Relaxed structures from a DFT study of the reaction S (adatom) + Si (top layer) → S (top layer) + Si (adatom) (incorporation of an adatom) on clean Si(001)-2×1, strained by −1.5% in its plane

They can include metastable forms and reference structures, such as a clean host or a free molecule. Learned potentials proposed many of the starting structures, and made any amorphous part.

A slab (H32SSi112), relaxed in r2SCAN+rVV10 with the first 64 atoms held:
145
Lattice="15.1441 0 0 0 15.1441 0 0 0 25" pbc="T T F"
H 1.893 0.771 6
H 5.679 0.771 6
H 9.465 0.771 6
H 13.251 0.771 6
H 1.893 3.015 6
H 5.679 3.015 6
H 9.465 3.015 6
H 13.251 3.015 6
H 1.893 4.557 6
H 5.679 4.557 6
H 9.465 4.557 6
H 13.251 4.557 6
H 1.893 6.801 6
H 5.679 6.801 6
H 9.465 6.801 6
H 13.251 6.801 6
H 1.893 8.343 6
H 5.679 8.343 6
H 9.465 8.343 6
H 13.251 8.343 6
H 1.893 10.587 6
H 5.679 10.587 6
H 9.465 10.587 6
H 13.251 10.587 6
H 1.893 12.129 6
H 5.679 12.129 6
H 9.465 12.129 6
H 13.251 12.129 6
H 1.893 14.373 6
H 5.679 14.373 6
H 9.465 14.373 6
H 13.251 14.373 6
Si 1.893 1.893 6.98
Si 5.679 1.893 6.98
Si 9.465 1.893 6.98
Si 13.251 1.893 6.98
Si 1.893 5.679 6.98
Si 5.679 5.679 6.98
Si 9.465 5.679 6.98
Si 13.251 5.679 6.98
Si 1.893 9.465 6.98
Si 5.679 9.465 6.98
Si 9.465 9.465 6.98
Si 13.251 9.465 6.98
Si 1.893 13.251 6.98
Si 5.679 13.251 6.98
Si 9.465 13.251 6.98
Si 13.251 13.251 6.98
Si 0 1.893 8.354
Si 3.786 1.893 8.354
Si 7.572 1.893 8.354
Si 11.358 1.893 8.354
Si 0 5.679 8.354
Si 3.786 5.679 8.354
Si 7.572 5.679 8.354
Si 11.358 5.679 8.354
Si 0 9.465 8.354
Si 3.786 9.465 8.354
Si 7.572 9.465 8.354
Si 11.358 9.465 8.354
Si 0 13.251 8.354
Si 3.786 13.251 8.354
Si 7.572 13.251 8.354
Si 11.358 13.251 8.354
Si 3.849 0 9.726
Si 7.557 0 9.728
Si 11.418 0 9.729
Si 15.124 0 9.729
Si 3.805 3.785 9.722
Si 7.512 3.785 9.724
Si 11.379 3.783 9.719
Si 15.088 3.784 9.721
Si 3.852 7.572 9.729
Si 7.555 7.572 9.731
Si 11.401 7.572 9.736
Si 15.124 7.572 9.729
Si 3.805 11.36 9.723
Si 7.512 11.36 9.724
Si 11.38 11.361 9.718
Si 15.088 11.361 9.721
Si 1.919 -0.001 11.003
Si 1.869 3.785 11
Si 9.446 3.782 10.993
Si 1.92 7.572 11.003
Si 9.478 7.571 11.035
Si 1.869 11.359 11.001
Si 9.447 11.358 10.992
Si 9.492 15.143 11.013
Si 5.708 0.001 11.193
Si 13.276 0 11.201
Si 5.65 3.784 11.188
Si 13.228 3.774 11.18
Si 5.709 7.572 11.204
Si 13.268 7.573 11.193
Si 5.65 11.361 11.188
Si 13.228 11.371 11.18
Si 1.891 1.894 12.347
Si 1.896 5.677 12.347
Si 1.896 9.467 12.347
Si 9.46 13.243 12.35
Si 1.892 13.25 12.349
Si 9.458 1.897 12.353
Si 9.43 5.656 12.354
Si 9.429 9.485 12.355
Si 5.677 1.893 12.61
Si 13.246 1.896 12.62
Si 5.682 5.666 12.616
Si 13.275 5.664 12.593
Si 5.683 9.479 12.615
Si 13.274 9.481 12.593
Si 13.247 13.249 12.621
Si 5.678 13.252 12.61
Si 3.688 1.784 13.888
Si 11.253 1.775 13.902
Si 0.096 2.006 13.892
Si 7.66 2.009 13.899
Si 7.668 5.543 13.896
Si 0.104 5.558 13.892
Si 11.28 5.649 13.852
Si 3.692 5.792 13.889
Si 3.692 9.358 13.887
Si 11.279 9.499 13.853
Si 0.103 9.584 13.891
Si 7.667 9.603 13.897
Si 0.097 13.135 13.894
Si 7.664 13.137 13.895
Si 3.69 13.366 13.891
Si 11.253 13.373 13.901
Si 0.988 -0.001 14.631
Si 8.556 0.002 14.623
Si 2.798 3.79 14.633
Si 0.987 7.572 14.624
Si 2.8 11.361 14.634
Si 10.29 3.729 14.672
Si 10.291 11.421 14.673
Si 8.222 7.573 14.909
Si 10.534 7.574 14.912
Si 3.204 0.003 15.388
Si 10.768 0.002 15.396
Si 0.583 3.782 15.397
Si 8.085 3.776 15.433
Si 3.2 7.575 15.383
Si 0.584 11.36 15.398
Si 8.083 11.371 15.432
S 9.41 7.572 16.744

A slab (H32SSi112), relaxed in r2SCAN+rVV10 with the first 64 atoms held:
145
Lattice="15.1441 0 0 0 15.1441 0 0 0 25" pbc="T T F"
H 1.893 0.771 6
H 5.679 0.771 6
H 9.465 0.771 6
H 13.251 0.771 6
H 1.893 3.015 6
H 5.679 3.015 6
H 9.465 3.015 6
H 13.251 3.015 6
H 1.893 4.557 6
H 5.679 4.557 6
H 9.465 4.557 6
H 13.251 4.557 6
H 1.893 6.801 6
H 5.679 6.801 6
H 9.465 6.801 6
H 13.251 6.801 6
H 1.893 8.343 6
H 5.679 8.343 6
H 9.465 8.343 6
H 13.251 8.343 6
H 1.893 10.587 6
H 5.679 10.587 6
H 9.465 10.587 6
H 13.251 10.587 6
H 1.893 12.129 6
H 5.679 12.129 6
H 9.465 12.129 6
H 13.251 12.129 6
H 1.893 14.373 6
H 5.679 14.373 6
H 9.465 14.373 6
H 13.251 14.373 6
Si 1.893 1.893 6.98
Si 5.679 1.893 6.98
Si 9.465 1.893 6.98
Si 13.251 1.893 6.98
Si 1.893 5.679 6.98
Si 5.679 5.679 6.98
Si 9.465 5.679 6.98
Si 13.251 5.679 6.98
Si 1.893 9.465 6.98
Si 5.679 9.465 6.98
Si 9.465 9.465 6.98
Si 13.251 9.465 6.98
Si 1.893 13.251 6.98
Si 5.679 13.251 6.98
Si 9.465 13.251 6.98
Si 13.251 13.251 6.98
Si 0 1.893 8.354
Si 3.786 1.893 8.354
Si 7.572 1.893 8.354
Si 11.358 1.893 8.354
Si 0 5.679 8.354
Si 3.786 5.679 8.354
Si 7.572 5.679 8.354
Si 11.358 5.679 8.354
Si 0 9.465 8.354
Si 3.786 9.465 8.354
Si 7.572 9.465 8.354
Si 11.358 9.465 8.354
Si 0 13.251 8.354
Si 3.786 13.251 8.354
Si 7.572 13.251 8.354
Si 11.358 13.251 8.354
Si 3.81 0.006 9.741
Si 7.508 0.005 9.741
Si 15.069 0.003 9.728
Si 3.839 3.774 9.707
Si 7.56 3.78 9.722
Si 11.45 3.769 9.703
Si 15.142 3.784 9.721
Si 3.798 7.581 9.711
Si 7.515 7.577 9.715
Si 11.412 7.593 9.698
Si 15.094 7.577 9.72
Si 7.554 11.345 9.745
Si 3.846 11.358 9.729
Si 15.116 11.36 9.723
Si 11.338 0.008 9.754
Si 11.386 11.344 9.755
Si 9.476 7.598 10.939
Si 1.857 0.003 11
Si 9.526 3.692 10.957
Si 1.93 3.786 11.005
Si 1.874 7.57 11.003
Si 1.91 11.366 10.997
Si 9.402 0.028 11.077
Si 9.463 11.299 11.088
Si 5.66 0.027 11.228
Si 13.206 0.018 11.199
Si 5.686 3.746 11.158
Si 13.301 3.779 11.179
Si 5.642 7.593 11.162
Si 13.241 7.587 11.183
Si 5.703 11.366 11.208
Si 13.268 11.375 11.194
Si 9.618 5.656 12.122
Si 1.882 9.471 12.334
Si 1.878 13.255 12.348
Si 1.884 1.893 12.351
Si 1.924 5.68 12.353
Si 9.428 13.233 12.373
Si 9.406 1.925 12.482
Si 5.622 5.665 12.493
Si 9.415 9.349 12.475
Si 13.229 1.91 12.627
Si 13.305 5.684 12.568
Si 5.651 9.462 12.622
Si 13.265 9.482 12.609
Si 5.667 13.262 12.629
Si 13.236 13.268 12.616
Si 5.71 1.922 12.68
Si 7.744 5.633 13.407
Si 11.305 5.564 13.78
Si 0.084 1.789 13.89
Si 3.682 2.012 13.892
Si 11.267 2.1 13.949
Si 3.723 5.563 13.906
Si 0.12 5.791 13.878
Si 0.103 9.357 13.89
Si 3.662 9.589 13.882
Si 11.309 9.621 13.947
Si 3.671 13.148 13.893
Si 11.233 13.225 13.878
Si 0.081 13.373 13.894
Si 7.641 13.393 13.93
Si 7.562 9.323 14.027
Si 7.652 2.005 14.085
Si 2.778 0.013 14.632
Si 0.995 3.785 14.63
Si 2.806 7.567 14.621
Si 10.54 7.567 14.592
Si 0.981 11.37 14.631
Si 10.368 0.102 14.653
Si 8.504 11.368 14.683
Si 8.418 4.131 15.036
Si 8.229 7.223 14.995
Si 10.731 11.426 15.342
Si 0.563 0.01 15.391
Si 8.164 0.063 15.381
Si 3.209 3.785 15.399
Si 10.798 3.913 15.411
Si 0.591 7.569 15.383
Si 3.195 11.366 15.394
S 7.802 5.748 16.568

A slab (H32SSi112), relaxed in r2SCAN+rVV10 with the first 64 atoms held:
145
Lattice="15.1441 0 0 0 15.1441 0 0 0 25" pbc="T T F"
H 1.893 0.771 6
H 5.679 0.771 6
H 9.465 0.771 6
H 13.251 0.771 6
H 1.893 3.015 6
H 5.679 3.015 6
H 9.465 3.015 6
H 13.251 3.015 6
H 1.893 4.557 6
H 5.679 4.557 6
H 9.465 4.557 6
H 13.251 4.557 6
H 1.893 6.801 6
H 5.679 6.801 6
H 9.465 6.801 6
H 13.251 6.801 6
H 1.893 8.343 6
H 5.679 8.343 6
H 9.465 8.343 6
H 13.251 8.343 6
H 1.893 10.587 6
H 5.679 10.587 6
H 9.465 10.587 6
H 13.251 10.587 6
H 1.893 12.129 6
H 5.679 12.129 6
H 9.465 12.129 6
H 13.251 12.129 6
H 1.893 14.373 6
H 5.679 14.373 6
H 9.465 14.373 6
H 13.251 14.373 6
Si 1.893 1.893 6.98
Si 5.679 1.893 6.98
Si 9.465 1.893 6.98
Si 13.251 1.893 6.98
Si 1.893 5.679 6.98
Si 5.679 5.679 6.98
Si 9.465 5.679 6.98
Si 13.251 5.679 6.98
Si 1.893 9.465 6.98
Si 5.679 9.465 6.98
Si 9.465 9.465 6.98
Si 13.251 9.465 6.98
Si 1.893 13.251 6.98
Si 5.679 13.251 6.98
Si 9.465 13.251 6.98
Si 13.251 13.251 6.98
Si 0 1.893 8.354
Si 3.786 1.893 8.354
Si 7.572 1.893 8.354
Si 11.358 1.893 8.354
Si 0 5.679 8.354
Si 3.786 5.679 8.354
Si 7.572 5.679 8.354
Si 11.358 5.679 8.354
Si 0 9.465 8.354
Si 3.786 9.465 8.354
Si 7.572 9.465 8.354
Si 11.358 9.465 8.354
Si 0 13.251 8.354
Si 3.786 13.251 8.354
Si 7.572 13.251 8.354
Si 11.358 13.251 8.354
Si 3.847 0 9.729
Si 7.554 0.013 9.745
Si 3.798 3.777 9.71
Si 7.515 3.782 9.715
Si 11.412 3.766 9.699
Si 15.094 3.781 9.72
Si 3.839 7.584 9.707
Si 7.56 7.578 9.723
Si 11.45 7.589 9.703
Si 15.141 7.575 9.721
Si 3.81 11.352 9.741
Si 7.508 11.353 9.742
Si 15.069 11.355 9.728
Si 15.117 15.142 9.723
Si 11.386 0.013 9.755
Si 11.338 11.349 9.754
Si 9.475 3.759 10.94
Si 1.874 3.788 11.003
Si 1.929 7.573 11.005
Si 9.526 7.665 10.957
Si 1.857 11.354 11
Si 1.911 15.136 10.998
Si 9.463 0.058 11.088
Si 9.402 11.328 11.077
Si 5.641 3.765 11.162
Si 13.24 3.772 11.184
Si 5.685 7.612 11.158
Si 13.301 7.579 11.179
Si 5.66 11.332 11.228
Si 13.206 11.341 11.199
Si 5.704 15.137 11.208
Si 13.268 15.127 11.193
Si 9.618 5.701 12.122
Si 1.882 1.888 12.335
Si 1.879 13.247 12.348
Si 1.924 5.679 12.353
Si 1.884 9.465 12.351
Si 9.428 13.267 12.373
Si 9.415 2.008 12.475
Si 5.621 5.693 12.494
Si 9.406 9.432 12.482
Si 5.651 1.897 12.622
Si 13.265 1.876 12.608
Si 13.305 5.675 12.569
Si 13.229 9.448 12.627
Si 5.667 13.24 12.629
Si 13.237 13.235 12.617
Si 5.71 9.437 12.68
Si 7.743 5.723 13.406
Si 11.305 5.797 13.781
Si 11.309 1.739 13.947
Si 3.662 1.773 13.882
Si 0.103 2 13.89
Si 0.12 5.565 13.879
Si 3.722 5.798 13.906
Si 3.682 9.348 13.892
Si 11.266 9.259 13.95
Si 0.084 9.568 13.889
Si 0.082 13.127 13.895
Si 7.641 13.109 13.93
Si 11.234 13.28 13.878
Si 3.671 13.356 13.893
Si 7.561 2.034 14.027
Si 7.651 9.351 14.085
Si 2.806 3.794 14.622
Si 10.54 3.793 14.591
Si 0.996 7.571 14.631
Si 2.779 11.348 14.634
Si 0.981 15.131 14.631
Si 10.368 11.258 14.652
Si 8.504 15.134 14.683
Si 8.229 4.134 14.995
Si 8.417 7.224 15.036
Si 10.73 15.079 15.341
Si 0.591 3.788 15.383
Si 10.797 7.447 15.414
Si 3.209 7.576 15.4
Si 0.564 11.346 15.391
Si 8.165 11.293 15.378
Si 3.195 15.139 15.392
S 7.802 5.607 16.569

A slab (H32SSi112), relaxed in r2SCAN+rVV10 with the first 64 atoms held:
145
Lattice="15.1441 0 0 0 15.1441 0 0 0 25" pbc="T T F"
H 1.893 0.771 6
H 5.679 0.771 6
H 9.465 0.771 6
H 13.251 0.771 6
H 1.893 3.015 6
H 5.679 3.015 6
H 9.465 3.015 6
H 13.251 3.015 6
H 1.893 4.557 6
H 5.679 4.557 6
H 9.465 4.557 6
H 13.251 4.557 6
H 1.893 6.801 6
H 5.679 6.801 6
H 9.465 6.801 6
H 13.251 6.801 6
H 1.893 8.343 6
H 5.679 8.343 6
H 9.465 8.343 6
H 13.251 8.343 6
H 1.893 10.587 6
H 5.679 10.587 6
H 9.465 10.587 6
H 13.251 10.587 6
H 1.893 12.129 6
H 5.679 12.129 6
H 9.465 12.129 6
H 13.251 12.129 6
H 1.893 14.373 6
H 5.679 14.373 6
H 9.465 14.373 6
H 13.251 14.373 6
Si 1.893 1.893 6.98
Si 5.679 1.893 6.98
Si 9.465 1.893 6.98
Si 13.251 1.893 6.98
Si 1.893 5.679 6.98
Si 5.679 5.679 6.98
Si 9.465 5.679 6.98
Si 13.251 5.679 6.98
Si 1.893 9.465 6.98
Si 5.679 9.465 6.98
Si 9.465 9.465 6.98
Si 13.251 9.465 6.98
Si 1.893 13.251 6.98
Si 5.679 13.251 6.98
Si 9.465 13.251 6.98
Si 13.251 13.251 6.98
Si 0 1.893 8.354
Si 3.786 1.893 8.354
Si 7.572 1.893 8.354
Si 11.358 1.893 8.354
Si 0 5.679 8.354
Si 3.786 5.679 8.354
Si 7.572 5.679 8.354
Si 11.358 5.679 8.354
Si 0 9.465 8.354
Si 3.786 9.465 8.354
Si 7.572 9.465 8.354
Si 11.358 9.465 8.354
Si 0 13.251 8.354
Si 3.786 13.251 8.354
Si 7.572 13.251 8.354
Si 11.358 13.251 8.354
Si 11.368 0 9.722
Si 3.851 3.789 9.732
Si 7.579 3.78 9.715
Si 11.439 3.787 9.724
Si 3.805 7.568 9.729
Si 7.507 7.567 9.729
Si 11.376 7.571 9.726
Si 15.091 7.561 9.737
Si 3.841 11.36 9.724
Si 7.545 11.356 9.724
Si 11.405 11.359 9.722
Si 15.098 11.372 9.707
Si 3.798 15.143 9.725
Si 7.505 15.139 9.722
Si 15.068 15.141 9.718
Si 0.028 3.806 9.755
Si 1.851 0.032 10.986
Si 9.511 3.78 11.002
Si 1.88 7.592 11.026
Si 9.437 7.57 11.004
Si 9.479 11.348 11.004
Si 1.888 11.435 10.962
Si 9.431 15.142 11.001
Si 1.968 3.893 11.083
Si 13.211 0.002 11.187
Si 5.731 3.738 11.163
Si 13.3 3.793 11.193
Si 5.646 7.539 11.201
Si 13.223 7.57 11.194
Si 5.7 11.329 11.193
Si 13.261 11.369 11.181
Si 5.647 15.11 11.188
Si 1.875 1.932 12.313
Si 9.483 5.674 12.343
Si 1.838 9.545 12.255
Si 9.453 13.246 12.34
Si 9.463 1.888 12.351
Si 9.442 9.458 12.36
Si 1.878 13.297 12.363
Si 1.969 5.797 12.533
Si 5.688 1.853 12.597
Si 13.242 1.895 12.602
Si 5.717 5.605 12.581
Si 13.27 5.68 12.623
Si 5.662 9.433 12.614
Si 13.227 9.478 12.59
Si 5.666 13.217 12.615
Si 13.235 13.256 12.607
Si 3.598 9.6 13.746
Si 3.667 1.869 13.814
Si 0.077 9.389 13.833
Si 0.088 1.793 13.862
Si 7.664 1.752 13.898
Si 11.261 2.004 13.893
Si 11.275 5.565 13.89
Si 7.687 5.761 13.879
Si 7.643 9.32 13.913
Si 11.252 9.581 13.887
Si 3.685 13.057 13.913
Si 11.247 13.136 13.883
Si 7.661 13.335 13.884
Si 0.068 13.39 13.901
Si 3.867 5.374 14.047
Si 0.088 5.826 13.957
Si 0.977 3.784 14.623
Si 8.568 3.755 14.629
Si 10.376 7.569 14.623
Si 8.548 11.328 14.63
Si 0.979 11.385 14.605
Si 2.763 15.042 14.597
Si 10.363 15.142 14.627
Si 2.75 7.727 14.799
Si 0.56 0.026 15.393
Si 3.177 3.563 15.381
Si 10.783 3.783 15.391
Si 8.16 7.536 15.391
Si 0.489 7.657 15.425
Si 3.185 11.28 15.391
Si 10.764 11.357 15.388
Si 8.149 15.115 15.39
S 4.346 6.718 15.732

A slab (H32SSi112), relaxed in r2SCAN+rVV10 with the first 64 atoms held:
145
Lattice="15.1441 0 0 0 15.1441 0 0 0 25" pbc="T T F"
H 1.893 0.771 6
H 5.679 0.771 6
H 9.465 0.771 6
H 13.251 0.771 6
H 1.893 3.015 6
H 5.679 3.015 6
H 9.465 3.015 6
H 13.251 3.015 6
H 1.893 4.557 6
H 5.679 4.557 6
H 9.465 4.557 6
H 13.251 4.557 6
H 1.893 6.801 6
H 5.679 6.801 6
H 9.465 6.801 6
H 13.251 6.801 6
H 1.893 8.343 6
H 5.679 8.343 6
H 9.465 8.343 6
H 13.251 8.343 6
H 1.893 10.587 6
H 5.679 10.587 6
H 9.465 10.587 6
H 13.251 10.587 6
H 1.893 12.129 6
H 5.679 12.129 6
H 9.465 12.129 6
H 13.251 12.129 6
H 1.893 14.373 6
H 5.679 14.373 6
H 9.465 14.373 6
H 13.251 14.373 6
Si 1.893 1.893 6.98
Si 5.679 1.893 6.98
Si 9.465 1.893 6.98
Si 13.251 1.893 6.98
Si 1.893 5.679 6.98
Si 5.679 5.679 6.98
Si 9.465 5.679 6.98
Si 13.251 5.679 6.98
Si 1.893 9.465 6.98
Si 5.679 9.465 6.98
Si 9.465 9.465 6.98
Si 13.251 9.465 6.98
Si 1.893 13.251 6.98
Si 5.679 13.251 6.98
Si 9.465 13.251 6.98
Si 13.251 13.251 6.98
Si 0 1.893 8.354
Si 3.786 1.893 8.354
Si 7.572 1.893 8.354
Si 11.358 1.893 8.354
Si 0 5.679 8.354
Si 3.786 5.679 8.354
Si 7.572 5.679 8.354
Si 11.358 5.679 8.354
Si 0 9.465 8.354
Si 3.786 9.465 8.354
Si 7.572 9.465 8.354
Si 11.358 9.465 8.354
Si 0 13.251 8.354
Si 3.786 13.251 8.354
Si 7.572 13.251 8.354
Si 11.358 13.251 8.354
Si 3.794 -0.001 9.723
Si 7.501 0.004 9.724
Si 3.831 3.788 9.723
Si 7.556 3.787 9.722
Si 11.414 3.787 9.723
Si 15.104 3.785 9.72
Si 3.803 7.573 9.729
Si 7.536 7.583 9.712
Si 11.4 7.57 9.729
Si 3.852 11.357 9.727
Si 7.557 11.362 9.728
Si 11.423 11.358 9.723
Si 15.135 11.353 9.732
Si 11.366 15.142 9.723
Si 15.068 15.142 9.719
Si 15.119 7.563 9.751
Si 9.428 0 11
Si 1.896 3.732 10.991
Si 9.488 3.788 11.006
Si 9.457 7.573 10.998
Si 1.933 11.312 11.014
Si 9.496 11.363 11.002
Si 1.852 15.102 10.991
Si 1.906 7.499 11.071
Si 5.638 0.026 11.19
Si 5.698 3.806 11.171
Si 13.261 3.788 11.197
Si 5.673 7.632 11.153
Si 13.247 7.559 11.209
Si 5.709 11.392 11.197
Si 13.279 11.353 11.191
Si 13.208 15.142 11.188
Si 1.785 1.843 12.323
Si 9.44 1.892 12.346
Si 9.471 9.466 12.34
Si 1.881 13.215 12.342
Si 1.824 5.552 12.409
Si 9.47 5.685 12.35
Si 1.901 9.426 12.399
Si 9.456 13.255 12.352
Si 5.747 5.735 12.529
Si 5.668 1.932 12.605
Si 13.228 1.886 12.601
Si 13.273 5.669 12.64
Si 5.682 9.504 12.616
Si 13.254 9.465 12.615
Si 13.239 13.246 12.603
Si 5.668 13.291 12.619
Si 3.758 5.929 13.746
Si 3.628 1.99 13.812
Si 7.648 1.798 13.894
Si 0.052 1.875 13.888
Si 11.242 2.01 13.88
Si 11.266 5.569 13.894
Si 7.672 5.827 13.894
Si 0.079 9.34 13.927
Si 7.677 9.374 13.88
Si 11.261 9.58 13.889
Si 11.255 13.146 13.892
Si 3.666 13.233 13.882
Si 0.082 13.341 13.877
Si 7.658 13.389 13.899
Si 0.101 5.647 13.964
Si 3.728 9.747 13.953
Si 2.661 0.048 14.602
Si 10.358 0.008 14.63
Si 8.539 3.808 14.625
Si 10.368 7.575 14.631
Si 2.679 7.822 14.562
Si 0.984 11.352 14.637
Si 8.558 11.383 14.627
Si 2.519 3.727 14.935
Si 0.471 0.023 15.345
Si 8.142 0.02 15.398
Si 0.277 3.712 15.365
Si 10.753 3.789 15.383
Si 0.521 7.528 15.405
Si 8.149 7.602 15.397
Si 10.771 11.364 15.386
Si 3.195 11.497 15.426
S 3.875 5.126 15.783

A slab (H32SSi112), relaxed in r2SCAN+rVV10 with the first 64 atoms held:
145
Lattice="15.1441 0 0 0 15.1441 0 0 0 25" pbc="T T F"
H 1.893 0.771 6
H 5.679 0.771 6
H 9.465 0.771 6
H 13.251 0.771 6
H 1.893 3.015 6
H 5.679 3.015 6
H 9.465 3.015 6
H 13.251 3.015 6
H 1.893 4.557 6
H 5.679 4.557 6
H 9.465 4.557 6
H 13.251 4.557 6
H 1.893 6.801 6
H 5.679 6.801 6
H 9.465 6.801 6
H 13.251 6.801 6
H 1.893 8.343 6
H 5.679 8.343 6
H 9.465 8.343 6
H 13.251 8.343 6
H 1.893 10.587 6
H 5.679 10.587 6
H 9.465 10.587 6
H 13.251 10.587 6
H 1.893 12.129 6
H 5.679 12.129 6
H 9.465 12.129 6
H 13.251 12.129 6
H 1.893 14.373 6
H 5.679 14.373 6
H 9.465 14.373 6
H 13.251 14.373 6
Si 1.893 1.893 6.98
Si 5.679 1.893 6.98
Si 9.465 1.893 6.98
Si 13.251 1.893 6.98
Si 1.893 5.679 6.98
Si 5.679 5.679 6.98
Si 9.465 5.679 6.98
Si 13.251 5.679 6.98
Si 1.893 9.465 6.98
Si 5.679 9.465 6.98
Si 9.465 9.465 6.98
Si 13.251 9.465 6.98
Si 1.893 13.251 6.98
Si 5.679 13.251 6.98
Si 9.465 13.251 6.98
Si 13.251 13.251 6.98
Si 0 1.893 8.354
Si 3.786 1.893 8.354
Si 7.572 1.893 8.354
Si 11.358 1.893 8.354
Si 0 5.679 8.354
Si 3.786 5.679 8.354
Si 7.572 5.679 8.354
Si 11.358 5.679 8.354
Si 0 9.465 8.354
Si 3.786 9.465 8.354
Si 7.572 9.465 8.354
Si 11.358 9.465 8.354
Si 0 13.251 8.354
Si 3.786 13.251 8.354
Si 7.572 13.251 8.354
Si 11.358 13.251 8.354
Si 3.806 0 9.729
Si 7.511 0 9.729
Si 11.374 0 9.728
Si 15.081 0 9.726
Si 3.843 3.783 9.721
Si 7.551 3.783 9.719
Si 11.42 3.785 9.724
Si 15.125 3.785 9.723
Si 3.806 7.572 9.728
Si 7.529 7.572 9.735
Si 11.376 7.572 9.732
Si 15.078 7.572 9.729
Si 3.843 11.361 9.72
Si 7.551 11.361 9.718
Si 11.419 11.359 9.724
Si 15.125 11.36 9.723
Si 1.866 -0.001 11.002
Si 9.437 0 11.012
Si 1.918 3.785 11
Si 9.486 3.785 10.993
Si 1.866 7.572 11.002
Si 9.452 7.572 11.034
Si 1.918 11.359 11
Si 9.485 11.36 10.993
Si 5.654 0 11.2
Si 13.222 0 11.194
Si 5.702 3.774 11.179
Si 13.281 3.784 11.189
Si 5.663 7.572 11.191
Si 13.221 7.572 11.205
Si 5.702 11.37 11.179
Si 13.281 11.36 11.189
Si 1.896 1.893 12.347
Si 1.892 5.677 12.346
Si 1.892 9.466 12.346
Si 1.896 13.25 12.347
Si 9.472 1.899 12.35
Si 9.502 5.658 12.355
Si 9.502 9.487 12.354
Si 9.472 13.246 12.35
Si 5.684 1.895 12.62
Si 13.254 1.893 12.612
Si 5.656 5.663 12.592
Si 13.25 5.665 12.616
Si 5.655 9.48 12.592
Si 13.249 9.479 12.616
Si 5.684 13.248 12.619
Si 13.254 13.251 12.611
Si 0.099 1.78 13.89
Si 7.677 1.771 13.9
Si 3.69 2.008 13.892
Si 11.269 2.008 13.897
Si 11.265 5.544 13.897
Si 3.684 5.561 13.891
Si 7.651 5.647 13.851
Si 0.096 5.788 13.888
Si 0.096 9.354 13.888
Si 7.651 9.494 13.851
Si 3.683 9.585 13.891
Si 11.264 9.602 13.896
Si 3.691 13.138 13.892
Si 11.269 13.138 13.896
Si 0.099 13.361 13.89
Si 7.677 13.371 13.9
Si 2.801 0.001 14.63
Si 10.373 0.001 14.623
Si 0.992 3.786 14.63
Si 2.801 7.573 14.625
Si 0.993 11.356 14.63
Si 8.638 3.724 14.669
Si 8.637 11.417 14.668
Si 8.399 7.571 14.911
Si 10.71 7.573 14.909
Si 0.586 -0.001 15.386
Si 8.161 -0.001 15.395
Si 3.206 3.784 15.395
Si 10.844 3.775 15.43
Si 0.587 7.571 15.383
Si 3.207 11.361 15.396
Si 10.842 11.37 15.429
S 9.521 7.572 16.744
